Relaxed surfaces of ZnBeTe2 (I-42d)

Miller indices refer to the conventional cell with roughly a = 5.9 Å, c = 11.7 Å. A slab's termination, or an adsorbate's site, needn't be the most stable one. Unless it was free, the lattice is the bulk crystal's, which may come from another functional.

A (100) slab (8 Be, 16 Te and 8 Zn atoms), relaxed in r2SCAN+rVV10:
32
Lattice="5.8721 0 0 0 11.6359 0 0 0 26.0041" pbc="T T F"
Te 1.569 7.383 8.327
Zn 5.82 0.064 8.353
Be 0.065 5.756 8.446
Te 4.401 4.148 8.513
Te 4.056 10.049 8.494
Te 1.71 1.691 8.688
Zn 2.922 5.806 10.021
Zn 5.837 8.731 10.012
Be 2.954 0.014 10.06
Be 0.026 2.904 10.077
Te 4.448 1.433 11.41
Te 1.599 10.186 11.513
Te 1.298 4.392 11.553
Te 4.395 7.256 11.665
Zn 2.957 2.93 12.967
Be 5.852 5.832 13.034
Be 2.916 8.713 12.971
Zn 0.021 11.615 13.037
Te 1.459 7.289 14.339
Te 4.535 4.359 14.491
Te 4.234 10.153 14.452
Te 1.512 1.476 14.594
Be 2.962 0.005 15.927
Be 0.018 2.895 15.944
Zn 2.901 5.814 15.992
Zn 5.858 8.739 15.983
Te 4.646 1.217 17.316
Te 1.12 4.496 17.51
Te 1.465 10.397 17.491
Be 3.001 8.789 17.559
Zn 2.884 2.845 17.651
Te 4.505 7.162 17.677
